Relaxed crystal structures

Mg2CdTe3 (Cc), relaxed in HSE06:
{"group": "Cc", "cell": {"a": 7.951, "b": 13.775, "c": 7.956, "beta": 109.24}, "sites": [["Mg", "4a", 0, 0.0831, 0], ["Mg", "4a", 0.0012, 0.2494, 0.5002], ["Cd", "4a", 0.0008, 0.416, 1.0007], ["Te", "4a", 0.3729, 0.0854, 0.1222], ["Te", "4a", 0.3741, 0.2525, 0.6274], ["Te", "4a", 0.3799, 0.4167, 0.1271]]}

Mg2Cd3Se5 (I-4m2), relaxed in HSE06:
{"group": "I-4m2", "cell": {"a": 4.297, "c": 30.246}, "sites": [["Mg", "4e", 0, 0, 0.4008], ["Cd", "2a", 0, 0, 0], ["Cd", "4e", 0, 0, 0.1984], ["Se", "2c", 0, 0.5, 0.25], ["Se", "4f", 0, 0.5, 0.0518], ["Se", "4f", 0, 0.5, 0.6467]]}

Mg2HgCdSe4 (I-42m), relaxed in HSE06:
{"group": "I-42m", "cell": {"a": 6.076, "c": 12.022}, "sites": [["Mg", "4d", 0, 0.5, 0.25], ["Hg", "2a", 0, 0, 0], ["Cd", "2b", 0, 0, 0.5], ["Se", "8i", 0.2487, 0.2487, 0.369]]}

MgCdSe2 (P-4m2), relaxed in HSE06:
{"group": "P-4m2", "cell": {"a": 4.285, "c": 6.013}, "sites": [["Mg", "1a", 0, 0, 0], ["Cd", "1c", 0.5, 0.5, 0.5], ["Se", "2g", 0, 0.5, 0.2391]]}

Mg2CdZnS4 (I-42m), relaxed in HSE06:
{"group": "I-42m", "cell": {"a": 5.678, "c": 11.228}, "sites": [["Mg", "4d", 0, 0.5, 0.25], ["Cd", "2a", 0, 0, 0], ["Zn", "2b", 0, 0, 0.5], ["S", "8i", 0.2359, 0.2359, 0.3745]]}

Mg2CdZnS4 (Pmn21), relaxed in HSE06:
{"group": "Pmn2_1", "cell": {"a": 8.041, "b": 6.926, "c": 6.503}, "sites": [["Mg", "4b", 0.2512, 0.3317, 0], ["Cd", "2a", 0, 0.8372, 0.0003], ["Zn", "2a", 0, 0.1711, 0.5012], ["S", "2a", 0, 0.8461, 0.3929], ["S", "2a", 0, 0.1806, 0.8637], ["S", "4b", 0.2375, 0.3339, 0.3773]]}
